Relaxed structures from a DFT study of F at the coincidence interface of Rh(111) with N-terminated TiN(111)

They can include metastable forms and reference structures, such as a clean host or a free molecule. Learned potentials proposed many of the starting structures, and made any amorphous part.

A periodic cell (FN52Rh95Ti39), relaxed in r2SCAN with the first 42 atoms held:
187
Lattice="10.7495 0 0 -5.3747 9.3093 0 -5.3747 3.1031 21.6533" pbc="T T T"
Ti 5.374 3.112 17.783
Ti -2.484 3.81 17.783
Ti 0.38 4.551 17.793
Ti 3.301 5.223 17.793
Ti -4.519 5.936 17.786
Ti -1.626 6.723 17.834
Ti 1.259 7.416 17.793
Ti -6.606 8.067 17.834
Ti -0.823 9.596 17.786
Ti -8.7 10.267 17.783
Ti -5.842 10.967 17.786
Ti -2.952 11.709 17.834
Ti -3.728 8.833 17.927
N 0.761 2.892 18.72
N 3.7 3.566 18.724
N -1.254 5.034 18.724
N 1.647 5.73 18.673
N -6.202 6.382 18.72
N -0.368 7.916 18.72
N 2.494 8.59 18.724
N -3.282 7.118 18.843
N -5.437 9.304 18.843
N -2.466 10.077 18.843
N -4.146 4.289 18.853
N 0.416 10.743 18.853
N -7.455 11.467 18.853
Rh -2.357 3.338 20.601
Rh 0.396 3.372 20.629
Rh 3.08 3.438 20.626
Rh -5.03 3.458 20.601
Rh -1.055 5.634 20.626
Rh -6.436 5.826 20.629
Rh -3.788 5.757 20.551
Rh -2.447 7.959 20.623
Rh 0.23 7.992 20.629
Rh -7.835 8.117 20.626
Rh -5.126 8.16 20.623
Rh -1.035 10.319 20.551
Rh -9.172 10.393 20.601
Rh -6.362 10.422 20.551
Rh -3.612 10.38 20.623
Rh 1.647 5.73 20.652
Rh 2.993 1.819 1.138
Rh 0.308 1.854 1.139
Rh 1.632 4.15 1.129
Rh -2.378 6.526 1.137
Rh 0.328 6.539 1.136
Rh 3.04 6.476 1.136
Rh 5.696 6.483 1.139
Rh -1.008 8.836 1.139
Rh 4.381 8.825 1.137
Rh 5.704 1.841 1.157
Rh 8.386 1.852 1.158
Rh 4.338 4.135 1.154
Rh -1.041 4.202 1.157
Rh 7.035 4.17 1.158
Rh -3.71 8.828 1.159
Rh 1.704 8.833 1.154
Rh -1.004 1.06 3.329
Rh 1.682 1.065 3.327
Rh 4.365 1.068 3.333
Rh 7.057 1.062 3.341
Rh -2.344 3.4 3.34
Rh 0.342 3.394 3.337
Rh 3.026 3.397 3.346
Rh 5.712 3.398 3.338
Rh -3.688 5.727 3.335
Rh -1.003 5.729 3.341
Rh 1.681 5.723 3.335
Rh 4.368 5.726 3.328
Rh -5.035 8.046 3.328
Rh 0.336 8.043 3.326
Rh 3.027 8.038 3.337
Rh -2.35 8.05 3.329
Rh -0.992 2.609 5.518
Rh 1.697 2.613 5.522
Rh 4.389 2.62 5.53
Rh 7.073 2.614 5.535
Rh -2.341 4.94 5.541
Rh 0.351 4.938 5.516
Rh 3.044 4.946 5.522
Rh 5.734 4.946 5.524
Rh -3.677 7.269 5.537
Rh -0.997 7.277 5.536
Rh 1.689 7.291 5.541
Rh 4.388 7.274 5.537
Rh -5.016 9.594 5.53
Rh -2.334 9.6 5.536
Rh 0.346 9.611 5.518
Rh 3.045 9.607 5.523
Rh -2.285 1.822 7.708
Rh 0.401 1.814 7.716
Rh 3.077 1.858 7.726
Rh 5.727 1.876 7.728
Rh -0.957 4.128 7.711
Rh -3.629 4.165 7.747
Rh 1.72 4.16 7.703
Rh 4.42 4.201 7.717
Rh -4.997 6.511 7.729
Rh -2.32 6.478 7.727
Rh 0.351 6.466 7.704
Rh 3.038 6.487 7.707
Rh -6.361 8.811 7.721
Rh -3.659 8.82 7.702
Rh -1.003 8.834 7.749
Rh 1.664 8.8 7.653
F 1.757 9.846 9.643
Rh -2.254 3.24 9.896
Rh 0.458 3.313 9.889
Rh 3.15 3.439 9.886
Rh 5.832 3.436 9.911
Rh -0.971 5.598 9.89
Rh 1.698 5.7 9.867
Rh 4.377 5.84 9.904
Rh 0.215 7.929 9.91
Rh -2.374 7.975 9.918
Rh -5.008 8.078 9.915
Rh 2.991 8.055 9.893
Rh -6.253 10.324 9.937
Rh -3.512 10.356 9.929
Rh -3.628 5.66 9.976
Rh -0.846 10.447 9.963
N -2.096 2.162 11.663
N -4.201 4.349 11.665
N -3.334 7.178 11.664
N -5.416 9.303 11.664
N -2.552 10.017 11.723
N 0.296 10.737 11.709
N 0.765 2.885 11.813
N 3.631 3.562 11.819
N -1.281 5.082 11.797
N 1.627 5.736 11.849
N 4.532 6.43 11.808
N -0.433 7.899 11.8
N 2.484 8.565 11.79
Ti 6.96 2.622 12.579
Ti 4.062 1.871 12.73
Ti -0.902 3.391 12.675
Ti 2.001 4.057 12.734
Ti 4.892 4.746 12.698
Ti -2.961 5.522 12.745
Ti -0.029 6.241 12.73
Ti 2.888 6.932 12.726
Ti -4.995 7.658 12.745
Ti -2.115 8.348 12.744
Ti 0.821 9.098 12.671
Ti -7.059 9.822 12.686
Ti -4.185 10.509 12.73
N 5.348 3.108 14.035
N -2.519 3.825 14.022
N 2.033 10.281 14.016
N 2.434 2.384 14.084
N 0.377 4.541 14.087
N 3.282 5.254 14.092
N -4.57 5.981 14.058
N -1.688 6.698 14.07
N 1.214 7.412 14.085
N -6.633 8.123 14.066
N -3.756 8.837 14.067
N -0.87 9.557 14.064
N -5.825 10.974 14.052
Ti -4.159 4.289 15.237
Ti 0.404 10.753 15.233
Ti -7.481 11.479 15.226
Ti 0.775 2.857 15.265
Ti 3.7 3.558 15.266
Ti -1.286 5.032 15.259
Ti 1.634 5.736 15.262
Ti -6.198 6.434 15.266
Ti -3.328 7.18 15.295
Ti -0.439 7.907 15.264
Ti 2.479 8.616 15.252
Ti -5.397 9.301 15.285
Ti -2.529 10.024 15.292
N 2.043 4.057 16.437
N -0.022 6.215 16.436
N 2.88 6.93 16.433
N -3.741 2.629 16.461
N -0.861 3.341 16.453
N 4.95 4.768 16.455
N -2.917 5.485 16.468
N -4.973 7.648 16.499
N -2.094 8.363 16.5
N 0.811 9.088 16.451
N -7.055 9.801 16.462
N -4.158 10.498 16.498
N -1.252 11.221 16.468

A periodic cell (FN52Rh95Ti39), relaxed in r2SCAN with the first 42 atoms held:
187
Lattice="10.7495 0 0 -5.3747 9.3093 0 -5.3747 3.1031 21.6533" pbc="T T T"
Ti 5.374 3.112 17.783
Ti -2.484 3.81 17.783
Ti 0.38 4.551 17.793
Ti 3.301 5.223 17.793
Ti -4.519 5.936 17.786
Ti -1.626 6.723 17.834
Ti 1.259 7.416 17.793
Ti -6.606 8.067 17.834
Ti -0.823 9.596 17.786
Ti -8.7 10.267 17.783
Ti -5.842 10.967 17.786
Ti -2.952 11.709 17.834
Ti -3.728 8.833 17.927
N 0.761 2.892 18.72
N 3.7 3.566 18.724
N -1.254 5.034 18.724
N 1.647 5.73 18.673
N -6.202 6.382 18.72
N -0.368 7.916 18.72
N 2.494 8.59 18.724
N -3.282 7.118 18.843
N -5.437 9.304 18.843
N -2.466 10.077 18.843
N -4.146 4.289 18.853
N 0.416 10.743 18.853
N -7.455 11.467 18.853
Rh -2.357 3.338 20.601
Rh 0.396 3.372 20.629
Rh 3.08 3.438 20.626
Rh -5.03 3.458 20.601
Rh -1.055 5.634 20.626
Rh -6.436 5.826 20.629
Rh -3.788 5.757 20.551
Rh -2.447 7.959 20.623
Rh 0.23 7.992 20.629
Rh -7.835 8.117 20.626
Rh -5.126 8.16 20.623
Rh -1.035 10.319 20.551
Rh -9.172 10.393 20.601
Rh -6.362 10.422 20.551
Rh -3.612 10.38 20.623
Rh 1.647 5.73 20.652
Rh 0.291 1.845 1.137
Rh 2.979 1.812 1.138
Rh 1.613 4.146 1.132
Rh -2.396 6.518 1.137
Rh 0.308 6.532 1.13
Rh 3.025 6.465 1.133
Rh 5.681 6.475 1.135
Rh -1.025 8.829 1.136
Rh 4.365 8.816 1.134
Rh 5.685 1.825 1.156
Rh 8.366 1.842 1.16
Rh 4.325 4.123 1.157
Rh -1.063 4.194 1.154
Rh 7.015 4.159 1.162
Rh -3.727 8.821 1.157
Rh 1.687 8.823 1.155
Rh -1.034 1.045 3.33
Rh 1.645 1.052 3.326
Rh 4.33 1.053 3.342
Rh -2.372 3.381 3.343
Rh 0.311 3.38 3.328
Rh 2.986 3.381 3.34
Rh -3.716 5.708 3.33
Rh -1.032 5.711 3.34
Rh 1.651 5.705 3.327
Rh 4.337 5.704 3.321
Rh -5.065 8.03 3.324
Rh -2.38 8.036 3.325
Rh 0.306 8.027 3.322
Rh 2.998 8.024 3.334
Rh 7.03 1.043 3.352
Rh 5.681 3.381 3.352
Rh -1.037 2.579 5.529
Rh 1.646 2.587 5.534
Rh 4.339 2.586 5.536
Rh 7.027 2.588 5.53
Rh -2.374 4.912 5.54
Rh 0.306 4.916 5.519
Rh 2.999 4.917 5.521
Rh 5.694 4.927 5.53
Rh 4.341 7.249 5.514
Rh -3.713 7.251 5.525
Rh -1.033 7.256 5.523
Rh 1.648 7.253 5.521
Rh -5.066 9.566 5.532
Rh -2.381 9.579 5.53
Rh 0.303 9.583 5.521
Rh 2.995 9.574 5.535
Rh 5.713 6.448 7.646
Rh 8.382 1.746 7.744
Rh 0.325 1.76 7.738
Rh 2.983 1.825 7.742
Rh 5.648 1.815 7.731
Rh -1.007 4.09 7.715
Rh 1.66 4.145 7.704
Rh 7.08 4.118 7.727
Rh 4.358 4.162 7.696
Rh -2.376 6.442 7.734
Rh 0.298 6.452 7.702
Rh 2.994 6.473 7.704
Rh -3.722 8.785 7.701
Rh -1.081 8.787 7.726
Rh 1.602 8.781 7.706
Rh 4.32 8.771 7.707
F -5.201 7.572 9.739
Rh -2.269 3.177 9.929
Rh 0.412 3.284 9.887
Rh 5.749 3.398 9.854
Rh 3.103 3.486 9.896
Rh -1.004 5.57 9.887
Rh 1.642 5.689 9.868
Rh 4.359 5.781 9.89
Rh -2.449 7.928 9.897
Rh 0.185 7.977 9.896
Rh 2.833 8.053 9.894
Rh -6.351 10.185 9.939
Rh -3.665 10.289 9.923
Rh 1.532 10.328 9.897
Rh -3.594 5.52 10.011
Rh -1.063 10.413 9.966
N -2.047 2.206 11.733
N -4.174 4.363 11.682
N -3.298 7.194 11.674
N -5.397 9.4 11.696
N -2.498 10.052 11.667
N 0.39 10.719 11.691
N 0.793 2.902 11.809
N 3.664 3.57 11.814
N -1.25 5.095 11.814
N 1.644 5.746 11.85
N 4.525 6.429 11.792
N -0.405 7.91 11.806
N 2.518 8.597 11.795
Ti 7.009 2.659 12.625
Ti -4.978 7.707 12.609
Ti 4.116 1.886 12.726
Ti -0.853 3.418 12.709
Ti 2.036 4.066 12.736
Ti 4.919 4.769 12.703
Ti -2.931 5.55 12.748
Ti -0.008 6.255 12.736
Ti 2.905 6.937 12.726
Ti -2.084 8.369 12.734
Ti 0.86 9.086 12.697
Ti -7.007 9.849 12.724
Ti -4.144 10.534 12.731
N 5.372 3.12 14.029
N -2.501 3.843 14.04
N -4.555 5.999 14.048
N -3.74 8.848 14.041
N 2.056 10.29 14.034
N 2.467 2.393 14.075
N 0.4 4.554 14.098
N 3.3 5.267 14.088
N -1.672 6.712 14.07
N 1.235 7.422 14.089
N -6.605 8.139 14.053
N -0.849 9.568 14.058
N -5.796 11 14.07
Ti -4.149 4.295 15.243
Ti 0.415 10.761 15.236
Ti -7.468 11.49 15.246
Ti 0.798 2.867 15.273
Ti 3.719 3.57 15.264
Ti -1.277 5.043 15.268
Ti 1.651 5.747 15.265
Ti -6.178 6.455 15.251
Ti -3.323 7.196 15.277
Ti -0.429 7.918 15.266
Ti 2.489 8.63 15.26
Ti -5.375 9.309 15.276
Ti -2.503 10.041 15.29
N 2.056 4.065 16.439
N -0.012 6.223 16.438
N 2.893 6.938 16.433
N -3.732 2.636 16.466
N -0.848 3.35 16.457
N 4.962 4.779 16.453
N -2.91 5.495 16.466
N -4.963 7.656 16.496
N -2.087 8.37 16.496
N 0.82 9.093 16.455
N -7.042 9.805 16.465
N -4.144 10.502 16.495
N -1.243 11.227 16.469

A periodic cell (FN52Rh95Ti39), relaxed in r2SCAN with the first 42 atoms held:
187
Lattice="10.7495 0 0 -5.3747 9.3093 0 -5.3747 3.1031 21.6533" pbc="T T T"
Ti 5.374 3.112 17.783
Ti -2.484 3.81 17.783
Ti 0.38 4.551 17.793
Ti 3.301 5.223 17.793
Ti -4.519 5.936 17.786
Ti -1.626 6.723 17.834
Ti 1.259 7.416 17.793
Ti -6.606 8.067 17.834
Ti -0.823 9.596 17.786
Ti -8.7 10.267 17.783
Ti -5.842 10.967 17.786
Ti -2.952 11.709 17.834
Ti -3.728 8.833 17.927
N 0.761 2.892 18.72
N 3.7 3.566 18.724
N -1.254 5.034 18.724
N 1.647 5.73 18.673
N -6.202 6.382 18.72
N -0.368 7.916 18.72
N 2.494 8.59 18.724
N -3.282 7.118 18.843
N -5.437 9.304 18.843
N -2.466 10.077 18.843
N -4.146 4.289 18.853
N 0.416 10.743 18.853
N -7.455 11.467 18.853
Rh -2.357 3.338 20.601
Rh 0.396 3.372 20.629
Rh 3.08 3.438 20.626
Rh -5.03 3.458 20.601
Rh -1.055 5.634 20.626
Rh -6.436 5.826 20.629
Rh -3.788 5.757 20.551
Rh -2.447 7.959 20.623
Rh 0.23 7.992 20.629
Rh -7.835 8.117 20.626
Rh -5.126 8.16 20.623
Rh -1.035 10.319 20.551
Rh -9.172 10.393 20.601
Rh -6.362 10.422 20.551
Rh -3.612 10.38 20.623
Rh 1.647 5.73 20.652
Rh 0.287 1.849 1.136
Rh 2.974 1.817 1.135
Rh -1.066 4.194 1.15
Rh 1.608 4.151 1.133
Rh -2.397 6.522 1.139
Rh 0.304 6.536 1.133
Rh 3.022 6.472 1.132
Rh 5.678 6.48 1.137
Rh -1.028 8.833 1.135
Rh 4.363 8.821 1.136
Rh 5.685 1.837 1.156
Rh 8.368 1.847 1.159
Rh 4.32 4.132 1.151
Rh 7.017 4.165 1.16
Rh -3.729 8.825 1.159
Rh 1.686 8.828 1.154
Rh -1.04 1.05 3.333
Rh 1.646 1.059 3.325
Rh 4.328 1.062 3.328
Rh 7.021 1.052 3.337
Rh 0.309 3.387 3.333
Rh 2.983 3.394 3.331
Rh 5.672 3.393 3.334
Rh -3.723 5.722 3.333
Rh -1.037 5.719 3.339
Rh 1.646 5.716 3.327
Rh 4.331 5.718 3.326
Rh -5.071 8.039 3.328
Rh -2.384 8.041 3.325
Rh 0.302 8.034 3.322
Rh 2.992 8.033 3.34
Rh -2.383 3.387 3.353
Rh -1.042 2.596 5.517
Rh 1.642 2.606 5.52
Rh 4.339 2.606 5.524
Rh 7.024 2.608 5.525
Rh -2.387 4.929 5.531
Rh 0.297 4.928 5.514
Rh 2.996 4.934 5.521
Rh 5.684 4.935 5.521
Rh -3.728 7.264 5.541
Rh -1.044 7.277 5.546
Rh 1.645 7.266 5.526
Rh 4.339 7.261 5.534
Rh -5.072 9.586 5.532
Rh -2.388 9.594 5.522
Rh 0.304 9.6 5.507
Rh 2.99 9.59 5.536
Rh 0.327 1.798 7.725
Rh 8.366 1.775 7.736
Rh 2.991 1.858 7.702
Rh 5.663 1.867 7.704
Rh -1.018 4.1 7.708
Rh 7.052 4.148 7.727
Rh 1.658 4.151 7.708
Rh 4.346 4.183 7.712
Rh -2.372 6.447 7.719
Rh 0.297 6.447 7.697
Rh 2.983 6.487 7.707
Rh 5.694 6.507 7.728
Rh -3.717 8.817 7.719
Rh -1.065 8.799 7.661
Rh 1.601 8.812 7.717
Rh 4.325 8.797 7.718
F -1.029 9.678 9.705
Rh -2.342 3.224 9.916
Rh 0.399 3.293 9.889
Rh 3.081 3.416 9.873
Rh 5.714 3.442 9.901
Rh -3.694 5.626 9.915
Rh -1.046 5.559 9.884
Rh 1.63 5.71 9.872
Rh 4.349 5.796 9.899
Rh 0.251 7.897 9.902
Rh -5.105 8.098 9.917
Rh 2.903 8.073 9.889
Rh -6.442 10.305 9.932
Rh -3.579 10.349 9.933
Rh 1.46 10.373 9.892
Rh -2.496 7.864 9.954
N -2.022 2.181 11.71
N -4.159 4.362 11.685
N -3.311 7.2 11.716
N -5.389 9.306 11.675
N -2.563 10.044 11.743
N 0.441 10.745 11.706
N 0.791 2.886 11.807
N 3.668 3.554 11.776
N -1.256 5.095 11.814
N 4.547 6.439 11.79
N -0.403 7.911 11.801
N 2.535 8.587 11.791
N 1.648 5.734 11.852
Ti 4.125 1.862 12.635
Ti 7.034 2.658 12.621
Ti -0.853 3.415 12.702
Ti 2.038 4.048 12.73
Ti 4.927 4.754 12.68
Ti -2.933 5.553 12.742
Ti -0.003 6.258 12.731
Ti 2.909 6.927 12.726
Ti -4.979 7.663 12.749
Ti -2.083 8.389 12.725
Ti 0.867 9.095 12.658
Ti -6.999 9.824 12.734
Ti -4.157 10.515 12.746
N 5.374 3.11 14.02
N -2.493 3.833 14.039
N -0.842 9.573 14.049
N 2.065 10.283 14.034
N 2.464 2.388 14.071
N 0.403 4.547 14.09
N 3.306 5.255 14.081
N -4.551 5.985 14.06
N -1.669 6.712 14.076
N 1.236 7.419 14.084
N -6.613 8.127 14.073
N -3.737 8.843 14.078
N -5.8 10.985 14.074
Ti 3.723 3.556 15.249
Ti -4.143 4.296 15.237
Ti 0.421 10.757 15.226
Ti -7.46 11.48 15.247
Ti 0.793 2.861 15.27
Ti -1.272 5.034 15.266
Ti 1.651 5.733 15.261
Ti -6.186 6.438 15.262
Ti -3.309 7.187 15.3
Ti -0.42 7.909 15.261
Ti 2.494 8.617 15.261
Ti -5.377 9.303 15.3
Ti -2.505 10.037 15.286
N 2.059 4.059 16.433
N -0.008 6.221 16.436
N 2.892 6.928 16.435
N -3.731 2.633 16.462
N -0.846 3.346 16.459
N 4.962 4.769 16.453
N -2.906 5.491 16.471
N -4.962 7.65 16.502
N -2.081 8.368 16.497
N 0.82 9.091 16.451
N -7.043 9.801 16.47
N -4.141 10.501 16.499
N -1.238 11.225 16.463

A periodic cell (FN52Rh95Ti39), relaxed in r2SCAN with the first 42 atoms held:
187
Lattice="10.7495 0 0 -5.3747 9.3093 0 -5.3747 3.1031 21.6533" pbc="T T T"
Ti 5.374 3.112 17.783
Ti -2.484 3.81 17.783
Ti 0.38 4.551 17.793
Ti 3.301 5.223 17.793
Ti -4.519 5.936 17.786
Ti -1.626 6.723 17.834
Ti 1.259 7.416 17.793
Ti -6.606 8.067 17.834
Ti -0.823 9.596 17.786
Ti -8.7 10.267 17.783
Ti -5.842 10.967 17.786
Ti -2.952 11.709 17.834
Ti -3.728 8.833 17.927
N 0.761 2.892 18.72
N 3.7 3.566 18.724
N -1.254 5.034 18.724
N 1.647 5.73 18.673
N -6.202 6.382 18.72
N -0.368 7.916 18.72
N 2.494 8.59 18.724
N -3.282 7.118 18.843
N -5.437 9.304 18.843
N -2.466 10.077 18.843
N -4.146 4.289 18.853
N 0.416 10.743 18.853
N -7.455 11.467 18.853
Rh -2.357 3.338 20.601
Rh 0.396 3.372 20.629
Rh 3.08 3.438 20.626
Rh -5.03 3.458 20.601
Rh -1.055 5.634 20.626
Rh -6.436 5.826 20.629
Rh -3.788 5.757 20.551
Rh -2.447 7.959 20.623
Rh 0.23 7.992 20.629
Rh -7.835 8.117 20.626
Rh -5.126 8.16 20.623
Rh -1.035 10.319 20.551
Rh -9.172 10.393 20.601
Rh -6.362 10.422 20.551
Rh -3.612 10.38 20.623
Rh 1.647 5.73 20.652
Rh 3.002 1.832 1.136
Rh 0.323 1.865 1.134
Rh 1.639 4.169 1.133
Rh -2.368 6.54 1.135
Rh 3.054 6.492 1.131
Rh 5.708 6.496 1.137
Rh 0.337 6.556 1.132
Rh -0.998 8.85 1.139
Rh 4.393 8.842 1.139
Rh 5.713 1.853 1.158
Rh 8.401 1.865 1.165
Rh 4.349 4.147 1.152
Rh -1.031 4.216 1.155
Rh 7.046 4.182 1.16
Rh -3.699 8.843 1.158
Rh 1.716 8.851 1.153
Rh -0.982 1.081 3.343
Rh 1.705 1.085 3.335
Rh 4.382 1.093 3.333
Rh 7.077 1.091 3.339
Rh -2.324 3.428 3.347
Rh 0.362 3.426 3.331
Rh 3.038 3.42 3.334
Rh 5.727 3.423 3.343
Rh 1.7 5.746 3.322
Rh 4.385 5.747 3.326
Rh -3.668 5.75 3.333
Rh -0.983 5.755 3.337
Rh -5.013 8.065 3.328
Rh -2.328 8.071 3.329
Rh 0.356 8.07 3.326
Rh 3.048 8.065 3.332
Rh -0.964 2.638 5.518
Rh 1.719 2.633 5.516
Rh 4.411 2.648 5.53
Rh 7.099 2.655 5.533
Rh -2.308 4.98 5.54
Rh 0.374 4.969 5.524
Rh 3.068 4.973 5.516
Rh 5.762 4.979 5.526
Rh -3.643 7.303 5.544
Rh -0.963 7.313 5.54
Rh 1.721 7.308 5.508
Rh 4.418 7.302 5.531
Rh -4.983 9.621 5.529
Rh -2.307 9.626 5.538
Rh 0.376 9.638 5.517
Rh 3.07 9.636 5.529
Rh 1.726 8.883 7.644
Rh 0.438 1.829 7.717
Rh -2.272 1.852 7.724
Rh 3.106 1.881 7.723
Rh 5.769 1.922 7.715
Rh -0.92 4.17 7.707
Rh 1.75 4.182 7.69
Rh 4.45 4.24 7.709
Rh -3.589 4.257 7.739
Rh 0.393 6.508 7.681
Rh 3.07 6.533 7.698
Rh -4.962 6.559 7.726
Rh -2.247 6.556 7.745
Rh -6.311 8.848 7.703
Rh -0.925 8.867 7.747
Rh -3.585 8.836 7.756
F 0.998 7.775 9.826
Rh -2.212 3.338 9.891
Rh 0.484 3.329 9.884
Rh 3.16 3.487 9.878
Rh 5.884 3.607 9.925
Rh -0.946 5.61 9.896
Rh 1.749 5.667 9.855
Rh 4.454 5.839 9.892
Rh 3.053 8.141 9.883
Rh -5.052 8.156 9.94
Rh -3.484 10.35 9.922
Rh -6.333 10.382 9.925
Rh -0.86 10.523 9.912
Rh 1.702 10.506 9.859
Rh -3.561 5.913 9.95
Rh -1.941 8.066 10.062
N 0.327 10.652 11.643
N -2.083 2.162 11.701
N -4.225 4.279 11.747
N -3.363 7.131 11.687
N -0.589 7.874 11.744
N -5.415 9.289 11.682
N -2.571 10.013 11.73
N 0.755 2.874 11.813
N 3.622 3.533 11.819
N -1.307 5.054 11.786
N 1.591 5.731 11.832
N 4.511 6.401 11.81
N 2.486 8.577 11.786
Ti 6.955 2.567 12.613
Ti 0.748 9 12.624
Ti 4.049 1.842 12.726
Ti -0.901 3.385 12.7
Ti 1.989 4.059 12.726
Ti 4.874 4.717 12.71
Ti -3.003 5.479 12.735
Ti -0.09 6.248 12.701
Ti 2.863 6.914 12.701
Ti -5.011 7.625 12.745
Ti -7.043 9.79 12.708
Ti -4.19 10.504 12.733
Ti -2.171 8.33 12.784
N 5.336 3.079 14.04
N -2.528 3.805 14.038
N -0.881 9.535 14.049
N 2.015 10.258 14.012
N 2.431 2.368 14.077
N 0.362 4.531 14.083
N 3.264 5.241 14.087
N -4.587 5.961 14.07
N -1.713 6.678 14.082
N 1.184 7.4 14.054
N -6.651 8.109 14.064
N -3.781 8.82 14.083
N -5.831 10.962 14.064
Ti -4.171 4.268 15.243
Ti 1.612 5.73 15.249
Ti 2.456 8.61 15.242
Ti 0.393 10.729 15.227
Ti -7.489 11.463 15.235
Ti 0.772 2.845 15.264
Ti 3.687 3.54 15.266
Ti -1.297 5.019 15.264
Ti -6.225 6.424 15.265
Ti -3.344 7.16 15.305
Ti -0.454 7.896 15.261
Ti -5.407 9.291 15.291
Ti -2.536 10.011 15.298
N 2.036 4.051 16.433
N -0.03 6.207 16.435
N 2.869 6.92 16.43
N 0.802 9.076 16.449
N -3.749 2.617 16.462
N -0.866 3.332 16.454
N 4.94 4.76 16.454
N -2.926 5.475 16.471
N -4.984 7.638 16.499
N -2.103 8.353 16.504
N -7.064 9.791 16.464
N -4.164 10.49 16.501
N -1.26 11.213 16.466
